Relaxed structures from a DFT study of B on Si's site at the Si core of the basal 90° Shockley partial in SiC (P63mc)

They can include metastable forms and reference structures, such as a clean host or a free molecule. Learned potentials proposed many of the starting structures, and made any amorphous part.

The defect in the dipole's cell (BC448Si447, charge +1), relaxed in r2SCAN:
896
Lattice="19.5527 -20.1928 -1.5565 17.7566 20.1928 1.5522 0 0 12.3107" pbc="T T T"
Si 8.971 -2.387 -0.184
C 8.886 -5.506 -0.063
C 17.585 -17.955 -0.023
Si 19.379 -17.337 -0.015
C 19.462 -15.446 -0.015
Si 15.958 -14.779 -0.018
Si 21.251 -14.824 -0.014
C 15.978 -12.895 -0.015
C 21.287 -12.922 -0.014
Si 14.214 -12.265 -0.015
Si 19.517 -12.286 -0.013
Si 24.855 -12.314 -0.019
C 14.207 -10.396 -0.015
C 19.52 -10.396 -0.011
C 24.864 -10.403 -0.012
Si 12.43 -9.787 -0.016
Si 17.743 -9.763 -0.011
Si 23.08 -9.764 -0.01
Si 28.431 -9.76 -0.014
C 12.41 -7.915 -0.02
C 17.717 -7.872 -0.008
C 23.066 -7.856 -0.005
C 28.434 -7.827 -0.005
Si 8.881 -7.355 -0.036
Si 14.168 -7.28 -0.012
Si 19.485 -7.244 -0.006
Si 24.845 -7.217 -0.004
Si 30.22 -7.187 -0.009
C 14.126 -5.404 -0.006
C 19.43 -5.355 -0.001
C 24.808 -5.311 0.002
C 30.23 -5.25 -0.007
Si 10.64 -4.887 -0.018
Si 5.404 -4.815 -0.022
Si 15.87 -4.747 -0.002
Si 21.193 -4.716 0
Si 26.59 -4.656 0.017
Si 32.049 -4.656 -0.009
C 10.649 -3.056 -0.007
C 5.484 -2.928 -0.02
C 15.772 -2.857 0.008
C 21.083 -2.82 0.003
C 26.51 -2.747 0.045
C 32.103 -2.733 -0.011
Si 13.986 -2.253 0.008
Si 3.784 -2.24 0.008
Si 19.265 -2.204 0.006
Si 24.644 -2.16 0.02
Si 30.297 -2.035 0.01
C 13.788 -0.365 0.033
C 19.071 -0.318 0.011
C 24.396 -0.271 0.038
C 36.003 -0.296 -0.015
Si 22.572 0.342 0.026
C 4.05 -0.347 0.067
C 30.497 -0.109 0.051
Si 5.931 0.241 0.121
Si 11.993 0.23 0.074
Si 27.622 0.541 0.098
Si 9.406 0.204 1.203
C 8.067 -3.03 1.363
C 8.972 2.096 1.414
C 20.234 -17.979 1.527
C 22.124 -15.467 1.527
C 16.816 -15.423 1.52
Si 23.925 -14.854 1.521
Si 18.594 -14.802 1.523
C 13.333 -12.877 1.522
C 18.628 -12.909 1.525
C 23.956 -12.942 1.522
Si 16.863 -12.275 1.525
Si 22.181 -12.299 1.526
C 11.551 -10.411 1.522
C 16.861 -10.395 1.526
C 22.189 -10.4 1.529
C 27.539 -10.408 1.524
Si 9.774 -9.809 1.52
Si 15.086 -9.771 1.526
Si 20.407 -9.765 1.529
Si 25.757 -9.761 1.528
C 9.763 -7.945 1.51
C 15.06 -7.89 1.526
C 20.384 -7.867 1.533
C 25.752 -7.84 1.534
Si 11.527 -7.324 1.525
Si 16.821 -7.255 1.531
Si 22.158 -7.237 1.535
Si 27.536 -7.192 1.538
C 6.252 -5.46 1.515
C 11.505 -5.463 1.53
C 16.768 -5.371 1.536
C 22.107 -5.342 1.54
C 27.522 -5.269 1.55
Si 8.025 -4.879 1.457
Si 13.238 -4.785 1.532
Si 18.521 -4.729 1.539
Si 23.877 -4.699 1.544
Si 29.321 -4.604 1.535
C 2.88 -2.872 1.539
C 13.165 -2.895 1.546
C 18.411 -2.835 1.545
C 29.305 -2.648 1.531
Si 6.368 -2.36 1.525
Si 11.393 -2.31 1.529
Si 16.609 -2.217 1.549
Si 21.934 -2.192 1.548
Si 33.093 -2.15 1.518
C 1.338 -0.316 1.545
C 21.72 -0.307 1.548
C 33.354 -0.259 1.484
Si 35.164 0.349 1.514
B 30.336 0.642 1.482
C 3.355 2.193 1.548
C 30.15 2.24 1.53
Si 5.186 2.795 1.543
Si 10.758 2.758 1.517
Si 31.9 2.933 1.533
C 5.253 4.696 1.535
C 10.693 4.662 1.533
C 16.076 4.713 1.547
C 21.413 4.737 1.55
C 31.938 4.803 1.533
Si 7.061 5.306 1.509
Si 12.475 5.319 1.542
Si 17.846 5.354 1.547
Si 28.447 5.456 1.538
C 7.08 7.229 1.528
C 12.447 7.231 1.543
C 17.803 7.25 1.546
C 23.129 7.265 1.546
C 28.435 7.318 1.536
Si 10.657 7.857 1.539
Si 16.016 7.873 1.545
Si 21.349 7.879 1.545
Si 26.659 7.911 1.542
C 10.657 9.779 1.543
C 16.006 9.77 1.545
C 21.332 9.758 1.542
C 26.646 9.77 1.535
Si 14.227 10.411 1.545
Si 19.559 10.393 1.544
Si 24.869 10.378 1.539
C 24.864 12.245 1.534
C 14.243 12.322 1.548
C 19.569 12.285 1.543
Si 16.034 12.936 1.546
Si 21.345 12.895 1.541
C 16.083 14.833 1.547
C 21.384 14.778 1.541
Si 17.882 15.452 1.547
Si 16.242 18.001 1.547
C 23.767 -2.801 1.551
Si 27.415 -2.11 1.59
C 11.156 -0.42 1.595
C 16.399 -0.331 1.566
Si 3.15 0.302 1.564
Si 14.575 0.286 1.588
Si 19.911 0.322 1.55
Si 25.215 0.395 1.585
C 14.391 2.179 1.555
C 19.748 2.214 1.551
C 25.02 2.268 1.564
Si 16.163 2.822 1.552
Si 21.493 2.854 1.552
Si 26.726 2.961 1.596
C 26.693 4.816 1.552
Si 23.164 5.384 1.552
C 17.99 17.35 1.552
C 27.188 -0.212 1.697
C 6.742 -0.525 1.757
C 8.275 -0.528 2.471
C 30.735 -0.14 2.83
Si 8.804 -2.359 2.906
Si 8.88 -7.342 3.044
C 8.875 -5.482 3.02
Si 30.348 -2.034 3.009
Si 32.542 0.396 3.016
Si 7.946 2.718 2.972
C 7.959 4.642 3.027
C 17.578 -17.959 3.056
Si 19.372 -17.339 3.063
C 19.457 -15.447 3.063
Si 15.957 -14.777 3.061
Si 21.247 -14.824 3.064
C 15.98 -12.894 3.063
C 21.285 -12.923 3.064
Si 14.214 -12.271 3.064
Si 19.515 -12.287 3.065
Si 24.857 -12.316 3.059
C 14.208 -10.401 3.064
C 19.519 -10.397 3.068
C 24.865 -10.404 3.066
Si 12.433 -9.792 3.061
Si 17.742 -9.765 3.067
Si 23.081 -9.765 3.068
Si 28.431 -9.759 3.065
C 12.416 -7.925 3.058
C 17.715 -7.874 3.07
C 23.066 -7.857 3.073
C 28.434 -7.826 3.075
Si 14.17 -7.281 3.064
Si 19.483 -7.245 3.073
Si 24.845 -7.217 3.075
Si 30.22 -7.187 3.069
C 14.129 -5.405 3.067
C 19.427 -5.356 3.078
C 24.806 -5.312 3.083
C 30.232 -5.253 3.069
Si 5.404 -4.821 3.064
Si 10.614 -4.831 3.05
Si 15.87 -4.745 3.075
Si 21.19 -4.718 3.081
Si 26.587 -4.651 3.094
Si 32.057 -4.665 3.066
C 5.49 -2.943 3.072
C 10.572 -2.936 3.058
C 15.769 -2.852 3.085
C 21.076 -2.824 3.086
C 32.126 -2.757 3.057
C 26.501 -2.741 3.116
Si 3.779 -2.25 3.078
Si 13.978 -2.246 3.09
Si 19.26 -2.203 3.085
Si 24.636 -2.167 3.093
C 3.969 -0.351 3.107
C 13.704 -0.364 3.145
C 19.058 -0.318 3.083
C 24.374 -0.284 3.083
C 35.991 -0.296 3.064
Si 5.765 0.239 3.145
Si 0.501 0.324 3.087
Si 17.255 0.31 3.093
Si 22.548 0.341 3.082
C 6.071 2.129 3.066
C 11.668 2.122 3.089
C 17.083 2.204 3.088
C 22.387 2.23 3.088
C 32.725 2.277 3.063
C 27.569 2.383 3.139
Si 2.492 2.83 3.089
Si 13.46 2.784 3.094
Si 18.839 2.84 3.086
Si 24.118 2.884 3.102
Si 34.5 2.885 3.069
Si 29.318 2.982 3.068
C 13.383 4.684 3.084
C 18.752 4.726 3.085
C 24.058 4.763 3.089
C 29.322 4.837 3.063
Si 9.763 5.28 3.067
Si 15.163 5.337 3.086
Si 20.512 5.367 3.086
Si 25.802 5.425 3.093
Si 31.083 5.446 3.073
C 9.761 7.211 3.076
C 15.125 7.242 3.084
C 20.47 7.255 3.083
C 25.781 7.293 3.081
Si 7.98 7.862 3.071
Si 13.335 7.866 3.083
Si 18.688 7.876 3.083
Si 24.003 7.892 3.081
Si 29.317 7.921 3.076
C 13.33 9.776 3.084
C 18.673 9.764 3.082
C 23.987 9.759 3.078
Si 11.55 10.428 3.082
Si 16.898 10.402 3.083
Si 22.213 10.384 3.08
C 16.914 12.302 3.083
C 22.215 12.265 3.079
C 11.559 12.36 3.085
Si 18.696 12.918 3.083
Si 23.988 12.864 3.073
Si 13.356 12.969 3.083
C 18.745 14.809 3.084
C 13.39 14.879 3.082
Si 20.533 15.426 3.083
Si 15.206 15.479 3.084
C 15.304 17.38 3.082
Si 18.903 17.98 3.091
Si 11.823 0.221 3.191
Si 27.788 0.549 3.39
Si 8.339 0.212 4.294
Si 29.938 0.542 4.384
C 8.053 -3.008 4.496
C 8.799 2.081 4.503
C 20.232 -17.978 4.6
C 22.123 -15.466 4.601
C 16.81 -15.431 4.598
Si 23.924 -14.852 4.596
Si 18.591 -14.807 4.602
C 13.328 -12.887 4.601
C 18.626 -12.912 4.604
C 23.955 -12.941 4.598
Si 16.861 -12.277 4.603
Si 22.181 -12.299 4.603
C 11.551 -10.411 4.598
C 16.86 -10.395 4.605
C 22.189 -10.399 4.607
C 27.539 -10.41 4.601
Si 9.774 -9.81 4.595
Si 15.085 -9.77 4.603
Si 20.407 -9.764 4.607
Si 25.759 -9.76 4.606
C 9.764 -7.948 4.582
C 15.059 -7.888 4.604
C 20.386 -7.865 4.611
C 25.755 -7.836 4.613
Si 11.525 -7.322 4.588
Si 16.82 -7.254 4.609
Si 22.161 -7.234 4.613
Si 27.538 -7.184 4.618
C 6.253 -5.466 4.596
C 11.504 -5.458 4.583
C 16.767 -5.37 4.614
C 22.11 -5.338 4.62
C 27.523 -5.25 4.631
Si 8.016 -4.87 4.556
Si 13.244 -4.796 4.606
Si 18.52 -4.728 4.618
Si 23.883 -4.691 4.626
Si 29.322 -4.588 4.6
C 2.881 -2.866 4.618
C 13.18 -2.916 4.618
C 18.41 -2.834 4.625
C 23.778 -2.793 4.637
C 29.313 -2.596 4.585
Si 11.413 -2.363 4.629
Si 6.372 -2.301 4.608
Si 16.61 -2.216 4.625
Si 21.933 -2.185 4.627
Si 33.096 -2.162 4.591
C 1.352 -0.317 4.635
C 16.413 -0.33 4.633
C 21.69 -0.303 4.609
C 33.324 -0.269 4.573
Si 14.601 0.288 4.646
Si 19.894 0.323 4.619
Si 35.144 0.346 4.599
C 3.369 2.187 4.631
C 14.407 2.182 4.628
C 19.737 2.215 4.624
C 24.981 2.264 4.647
C 30.14 2.376 4.603
Si 10.689 2.685 4.601
Si 5.206 2.78 4.626
Si 16.171 2.825 4.627
Si 21.481 2.857 4.624
Si 31.896 2.939 4.604
C 10.66 4.621 4.612
C 5.26 4.685 4.615
C 16.081 4.715 4.624
C 21.409 4.74 4.623
C 26.678 4.823 4.639
C 31.945 4.809 4.609
Si 7.068 5.293 4.588
Si 12.458 5.298 4.619
Si 17.849 5.355 4.625
Si 23.158 5.397 4.621
Si 28.441 5.44 4.616
C 7.083 7.221 4.605
C 12.439 7.22 4.62
C 17.805 7.251 4.623
C 23.126 7.273 4.618
C 28.435 7.308 4.614
Si 10.655 7.858 4.616
Si 16.017 7.873 4.622
Si 21.347 7.882 4.621
Si 26.659 7.907 4.618
C 10.657 9.779 4.619
C 16.006 9.77 4.621
C 21.33 9.759 4.62
C 26.646 9.767 4.611
Si 14.228 10.413 4.62
Si 19.558 10.394 4.621
Si 24.87 10.378 4.615
C 24.865 12.249 4.611
C 14.243 12.324 4.619
C 19.568 12.285 4.621
Si 16.034 12.937 4.621
Si 21.344 12.895 4.619
C 16.082 14.834 4.621
C 21.383 14.776 4.62
Si 17.882 15.454 4.623
C 17.989 17.353 4.627
Si 16.238 18.001 4.622
Si 27.36 -2.07 4.673
C 6.591 -0.405 4.687
Si 3.176 0.296 4.663
Si 25.108 0.365 4.654
Si 26.69 2.966 4.667
C 11.027 -0.533 4.84
C 26.883 -0.233 4.808
C 9.483 -0.555 5.514
Si 8.971 -2.387 5.971
C 30.622 -0.21 6.02
C 17.582 -17.961 6.13
Si 19.376 -17.34 6.139
C 19.46 -15.448 6.14
Si 15.949 -14.788 6.136
Si 21.249 -14.825 6.141
C 15.975 -12.9 6.14
C 21.286 -12.923 6.142
Si 14.212 -12.268 6.137
Si 19.516 -12.287 6.142
Si 24.855 -12.314 6.136
C 14.206 -10.397 6.14
C 19.52 -10.397 6.145
C 24.864 -10.402 6.144
Si 12.43 -9.788 6.138
Si 17.743 -9.763 6.143
Si 23.082 -9.761 6.146
Si 28.432 -9.762 6.141
C 12.409 -7.915 6.135
C 17.716 -7.872 6.147
C 28.437 -7.833 6.148
Si 8.88 -7.355 6.119
Si 14.168 -7.28 6.143
Si 30.225 -7.198 6.136
C 8.886 -5.506 6.092
C 14.126 -5.403 6.149
C 30.246 -5.276 6.128
Si 10.64 -4.887 6.137
Si 5.403 -4.815 6.133
Si 32.067 -4.68 6.138
C 10.65 -3.056 6.149
C 5.483 -2.928 6.136
C 32.144 -2.773 6.128
Si 30.358 -2.101 6.107
C 24.23 -0.277 6.149
C 35.991 -0.299 6.135
Si 32.481 0.382 6.099
C 11.696 2.123 6.145
C 32.702 2.263 6.139
Si 7.957 2.722 6.091
Si 34.487 2.874 6.147
C 7.962 4.644 6.126
Si 9.764 5.284 6.146
Si 7.98 7.862 6.147
C 23.071 -7.851 6.151
Si 19.484 -7.243 6.15
Si 24.852 -7.208 6.153
C 19.428 -5.354 6.156
C 24.82 -5.296 6.164
Si 15.87 -4.746 6.154
Si 21.191 -4.714 6.159
Si 26.607 -4.627 6.189
C 15.773 -2.855 6.164
C 21.076 -2.817 6.167
C 26.552 -2.689 6.249
Si 13.987 -2.252 6.164
Si 3.783 -2.24 6.164
Si 19.26 -2.201 6.166
Si 24.63 -2.133 6.19
C 13.79 -0.364 6.189
C 4.049 -0.348 6.223
C 19.062 -0.314 6.172
Si 11.994 0.23 6.23
Si 0.49 0.324 6.159
Si 17.247 0.311 6.178
Si 22.49 0.342 6.157
C 6.101 2.138 6.183
C 17.08 2.204 6.17
C 22.361 2.237 6.163
C 27.529 2.35 6.217
Si 2.488 2.832 6.163
Si 13.473 2.796 6.158
Si 18.838 2.838 6.168
Si 24.079 2.925 6.162
Si 29.278 2.946 6.158
C 13.389 4.691 6.159
C 18.753 4.726 6.165
C 24.043 4.792 6.159
C 29.305 4.817 6.156
Si 15.167 5.34 6.161
Si 20.513 5.367 6.165
Si 25.794 5.439 6.171
Si 31.072 5.431 6.15
C 9.762 7.213 6.153
C 15.128 7.243 6.161
C 20.472 7.255 6.162
C 25.778 7.303 6.16
Si 13.337 7.865 6.157
Si 18.689 7.876 6.162
Si 24 7.895 6.159
Si 29.316 7.921 6.151
C 13.332 9.774 6.158
C 18.673 9.764 6.161
C 23.985 9.761 6.155
Si 11.552 10.423 6.157
Si 16.898 10.402 6.16
Si 22.212 10.385 6.158
C 11.564 12.348 6.157
C 16.913 12.302 6.16
C 22.215 12.265 6.157
Si 18.696 12.919 6.16
Si 23.989 12.862 6.152
Si 13.359 12.962 6.158
C 18.744 14.811 6.161
C 13.397 14.867 6.156
Si 20.532 15.428 6.161
Si 15.209 15.476 6.159
C 15.307 17.377 6.157
Si 18.903 17.98 6.17
Si 5.93 0.241 6.277
Si 27.174 0.538 6.515
Si 9.407 0.204 7.358
C 8.067 -3.03 7.518
Si 8.025 -4.879 7.612
C 33.34 -0.273 7.638
Si 29.934 0.399 7.645
Si 25.094 0.526 7.585
C 8.972 2.096 7.569
C 20.233 -17.979 7.682
C 22.124 -15.468 7.682
C 16.815 -15.426 7.674
Si 23.924 -14.854 7.676
Si 18.594 -14.804 7.677
C 13.333 -12.874 7.677
C 18.627 -12.91 7.68
C 23.956 -12.942 7.677
Si 16.863 -12.275 7.677
Si 22.181 -12.298 7.68
C 11.551 -10.409 7.678
C 16.861 -10.394 7.68
C 22.19 -10.398 7.684
C 27.54 -10.41 7.679
Si 9.773 -9.808 7.676
Si 15.085 -9.771 7.679
Si 20.408 -9.764 7.684
Si 25.759 -9.76 7.683
C 9.763 -7.944 7.665
C 15.06 -7.89 7.681
C 20.387 -7.864 7.688
C 25.758 -7.837 7.69
Si 11.527 -7.324 7.68
Si 16.821 -7.254 7.686
Si 22.162 -7.232 7.69
Si 27.543 -7.194 7.691
C 6.252 -5.46 7.67
C 11.505 -5.463 7.685
C 16.768 -5.37 7.692
C 22.111 -5.336 7.697
C 27.549 -5.271 7.702
Si 13.238 -4.785 7.687
Si 18.521 -4.727 7.696
Si 23.883 -4.687 7.701
Si 29.374 -4.653 7.685
C 2.877 -2.871 7.694
C 13.165 -2.895 7.701
C 18.41 -2.833 7.704
C 23.77 -2.791 7.713
C 29.445 -2.754 7.68
Si 6.368 -2.36 7.681
Si 11.393 -2.31 7.684
Si 16.608 -2.216 7.707
Si 21.934 -2.183 7.708
Si 33.1 -2.167 7.672
C 1.332 -0.316 7.7
C 16.402 -0.33 7.727
C 21.704 -0.299 7.717
Si 3.147 0.301 7.719
Si 14.577 0.286 7.746
Si 19.903 0.325 7.716
Si 35.15 0.343 7.667
C 3.354 2.192 7.703
C 14.392 2.18 7.711
C 19.741 2.217 7.709
C 30.098 2.29 7.692
C 24.928 2.378 7.714
Si 5.185 2.794 7.698
Si 10.758 2.758 7.673
Si 16.165 2.822 7.709
Si 21.484 2.859 7.708
Si 31.871 2.904 7.682
Si 26.674 2.996 7.739
C 5.253 4.695 7.69
C 10.693 4.662 7.688
C 16.078 4.713 7.703
C 21.411 4.742 7.707
C 26.678 4.846 7.719
C 31.931 4.786 7.688
Si 7.061 5.306 7.664
Si 12.475 5.318 7.697
Si 17.848 5.354 7.704
Si 23.159 5.397 7.708
Si 28.437 5.463 7.689
C 7.08 7.229 7.683
C 12.448 7.231 7.698
C 17.804 7.25 7.701
C 23.128 7.274 7.702
C 28.433 7.324 7.69
Si 10.658 7.857 7.694
Si 16.017 7.872 7.7
Si 21.348 7.882 7.701
Si 26.657 7.915 7.697
C 10.659 9.778 7.697
C 16.006 9.769 7.699
C 21.33 9.76 7.698
C 26.645 9.773 7.69
Si 14.227 10.41 7.698
Si 19.558 10.394 7.699
Si 24.867 10.378 7.694
C 24.863 12.245 7.689
C 14.243 12.32 7.698
C 19.568 12.286 7.699
Si 16.033 12.935 7.699
Si 21.344 12.896 7.696
C 16.082 14.832 7.699
C 21.383 14.778 7.697
Si 17.881 15.452 7.701
C 17.988 17.35 7.705
Si 16.238 17.999 7.698
Si 27.653 -2.103 7.752
C 11.157 -0.42 7.751
C 6.742 -0.525 7.912
C 28.171 -0.245 7.864
C 8.275 -0.528 8.626
Si 8.804 -2.359 9.061
Si 7.946 2.718 9.127
C 17.58 -17.956 9.211
Si 19.375 -17.337 9.217
C 19.459 -15.445 9.217
Si 15.966 -14.767 9.213
Si 21.248 -14.823 9.218
C 15.985 -12.887 9.218
C 21.285 -12.922 9.219
Si 14.217 -12.266 9.216
Si 19.516 -12.286 9.219
Si 24.857 -12.316 9.214
C 14.209 -10.398 9.219
C 19.52 -10.395 9.222
C 24.866 -10.403 9.221
Si 12.433 -9.791 9.216
Si 17.742 -9.764 9.221
Si 23.083 -9.762 9.223
Si 28.432 -9.762 9.22
C 12.416 -7.925 9.214
C 17.716 -7.873 9.224
C 23.071 -7.851 9.228
C 28.437 -7.832 9.23
Si 8.88 -7.341 9.2
Si 14.17 -7.281 9.219
Si 19.485 -7.244 9.227
Si 24.853 -7.209 9.229
Si 30.226 -7.2 9.232
C 8.875 -5.482 9.175
C 14.129 -5.405 9.222
C 19.429 -5.354 9.233
C 24.824 -5.298 9.233
C 30.249 -5.277 9.24
Si 5.404 -4.821 9.219
Si 10.614 -4.831 9.205
Si 15.869 -4.745 9.231
Si 21.192 -4.714 9.236
Si 32.074 -4.687 9.227
Si 26.612 -4.635 9.228
C 5.489 -2.943 9.227
C 10.572 -2.936 9.214
C 15.768 -2.852 9.241
C 21.077 -2.819 9.245
C 32.164 -2.79 9.229
C 26.566 -2.7 9.226
Si 3.778 -2.25 9.233
Si 13.977 -2.246 9.246
Si 19.263 -2.203 9.245
Si 24.68 -2.134 9.216
Si 30.398 -2.105 9.221
C 35.981 -0.296 9.224
C 24.442 -0.246 9.197
C 30.81 -0.238 9.17
Si 0.496 0.323 9.243
Si 22.58 0.353 9.232
Si 32.558 0.375 9.192
C 6.071 2.129 9.221
C 11.669 2.122 9.244
C 17.086 2.204 9.248
C 32.724 2.265 9.214
Si 2.491 2.829 9.244
Si 13.461 2.784 9.25
Si 18.842 2.84 9.247
Si 34.499 2.88 9.218
Si 29.3 3.016 9.22
C 7.959 4.642 9.182
C 13.384 4.684 9.239
C 18.755 4.727 9.244
C 29.315 4.86 9.222
Si 9.764 5.28 9.222
Si 15.164 5.337 9.242
Si 20.514 5.367 9.246
Si 31.084 5.45 9.224
C 9.762 7.211 9.232
C 15.126 7.242 9.24
C 20.472 7.256 9.241
C 25.779 7.306 9.242
Si 7.98 7.861 9.226
Si 13.336 7.865 9.239
Si 18.689 7.876 9.24
Si 24 7.896 9.242
Si 29.317 7.923 9.23
C 13.332 9.775 9.239
C 18.673 9.764 9.238
C 23.985 9.762 9.235
Si 11.552 10.425 9.237
Si 16.898 10.402 9.238
Si 22.212 10.385 9.236
C 16.912 12.303 9.239
C 22.214 12.266 9.235
C 11.561 12.353 9.24
Si 18.695 12.919 9.238
Si 23.988 12.865 9.228
Si 13.359 12.96 9.238
C 18.743 14.81 9.24
C 13.398 14.862 9.237
Si 20.531 15.426 9.238
Si 15.21 15.473 9.239
C 15.31 17.373 9.238
Si 18.898 17.98 9.246
C 3.967 -0.351 9.261
C 13.703 -0.364 9.301
C 19.07 -0.317 9.254
Si 5.764 0.239 9.3
Si 11.823 0.221 9.346
Si 17.261 0.311 9.257
C 22.379 2.238 9.252
C 27.551 2.381 9.276
Si 24.092 2.923 9.264
C 24.049 4.791 9.26
Si 25.797 5.443 9.254
Si 27.9 0.573 9.529
Si 8.339 0.213 10.449
Si 29.983 0.592 10.628
C 9.764 -7.947 10.738
Si 11.526 -7.321 10.744
C 11.504 -5.457 10.738
Si 8.017 -4.87 10.711
C 8.053 -3.008 10.651
C 8.799 2.081 10.658
C 30.176 2.425 10.743
Si 31.923 2.964 10.748
Si 7.068 5.293 10.744
C 20.233 -17.976 10.756
C 22.124 -15.465 10.756
C 16.817 -15.421 10.754
Si 23.924 -14.852 10.751
Si 18.596 -14.802 10.757
C 13.333 -12.877 10.756
C 18.629 -12.908 10.759
C 23.956 -12.941 10.752
Si 16.865 -12.272 10.758
Si 22.181 -12.298 10.757
C 11.552 -10.409 10.756
C 16.861 -10.392 10.761
C 22.189 -10.399 10.761
C 27.539 -10.41 10.757
Si 9.774 -9.809 10.751
Si 15.086 -9.769 10.758
Si 20.408 -9.763 10.761
Si 25.759 -9.76 10.76
C 15.06 -7.887 10.76
C 20.387 -7.863 10.765
C 25.755 -7.837 10.767
Si 16.821 -7.254 10.764
Si 22.163 -7.232 10.767
Si 27.539 -7.187 10.767
C 6.253 -5.466 10.751
C 16.767 -5.37 10.769
C 22.116 -5.334 10.772
C 27.526 -5.253 10.776
Si 13.244 -4.796 10.761
Si 18.52 -4.729 10.773
Si 23.89 -4.685 10.77
Si 29.326 -4.595 10.767
C 2.881 -2.866 10.774
C 13.179 -2.916 10.773
C 18.409 -2.836 10.78
C 23.8 -2.777 10.768
C 29.319 -2.603 10.763
Si 11.412 -2.363 10.784
Si 6.372 -2.301 10.763
Si 16.61 -2.218 10.781
Si 21.952 -2.186 10.776
Si 33.095 -2.16 10.766
Si 27.381 -2.108 10.811
C 6.591 -0.405 10.842
C 1.352 -0.316 10.79
C 16.413 -0.331 10.79
C 21.757 -0.3 10.782
C 33.328 -0.265 10.761
Si 3.177 0.297 10.818
Si 14.601 0.288 10.802
Si 19.925 0.324 10.785
Si 35.152 0.349 10.769
Si 25.171 0.387 10.79
C 3.369 2.187 10.786
C 14.407 2.182 10.784
C 19.747 2.214 10.788
C 25.003 2.273 10.794
Si 10.688 2.686 10.756
Si 5.206 2.78 10.781
Si 16.172 2.825 10.784
Si 21.491 2.854 10.791
Si 26.705 2.979 10.798
C 10.66 4.621 10.768
C 5.26 4.685 10.77
C 16.081 4.715 10.78
C 21.413 4.738 10.787
C 26.687 4.829 10.796
C 31.958 4.827 10.761
Si 12.458 5.298 10.774
Si 17.849 5.355 10.781
Si 23.16 5.396 10.793
Si 28.447 5.452 10.775
C 7.083 7.221 10.761
C 12.439 7.22 10.775
C 17.805 7.251 10.779
C 23.126 7.273 10.784
C 28.436 7.316 10.773
Si 10.656 7.858 10.772
Si 16.017 7.873 10.778
Si 21.347 7.882 10.78
Si 26.659 7.912 10.778
C 10.658 9.779 10.776
C 16.006 9.77 10.777
C 21.33 9.76 10.776
C 26.646 9.77 10.769
Si 14.228 10.412 10.778
Si 19.558 10.394 10.777
Si 24.869 10.38 10.772
C 24.865 12.25 10.766
C 14.242 12.323 10.78
C 19.567 12.285 10.777
Si 16.033 12.937 10.779
Si 21.343 12.895 10.775
C 16.081 14.834 10.78
C 21.382 14.777 10.775
Si 17.881 15.454 10.78
C 17.986 17.353 10.786
Si 16.234 17.999 10.781
C 26.953 -0.253 10.89
C 11.026 -0.533 10.995
C 9.482 -0.555 11.67
Si 7.957 2.722 12.246
Si 0.498 0.326 12.316
Si 17.251 0.31 12.33
Si 32.51 0.425 12.282
C 6.101 2.138 12.338
C 11.695 2.123 12.3
C 17.083 2.203 12.326
C 22.394 2.23 12.33
C 27.597 2.349 12.341
C 32.718 2.29 12.295
Si 2.49 2.833 12.319
Si 13.472 2.796 12.313
Si 18.841 2.837 12.325
Si 24.124 2.887 12.333
Si 34.504 2.887 12.302
Si 29.354 2.971 12.311
C 7.962 4.645 12.282
C 13.388 4.691 12.314
C 18.753 4.725 12.321
C 24.06 4.764 12.328
C 29.323 4.828 12.316
Si 9.764 5.284 12.302
Si 15.166 5.341 12.316
Si 20.513 5.365 12.322
Si 25.802 5.431 12.33
Si 31.087 5.447 12.303
C 9.762 7.213 12.309
C 15.127 7.244 12.316
C 20.47 7.254 12.319
C 25.78 7.297 12.318
Si 7.98 7.862 12.303
Si 13.336 7.865 12.313
Si 18.688 7.876 12.318
Si 24.002 7.894 12.318
Si 29.318 7.925 12.309
C 13.332 9.774 12.315
C 18.673 9.764 12.316
C 23.987 9.761 12.312
Si 11.552 10.424 12.317
Si 16.898 10.402 12.316
Si 22.213 10.384 12.314
C 11.564 12.349 12.324
C 16.913 12.303 12.317
C 22.215 12.265 12.312
Si 18.696 12.919 12.316
Si 23.989 12.862 12.307
Si 13.359 12.963 12.323
C 18.744 14.811 12.317
C 13.396 14.869 12.328
Si 20.532 15.429 12.317
Si 15.208 15.476 12.322
C 15.306 17.378 12.325
Si 18.903 17.981 12.326
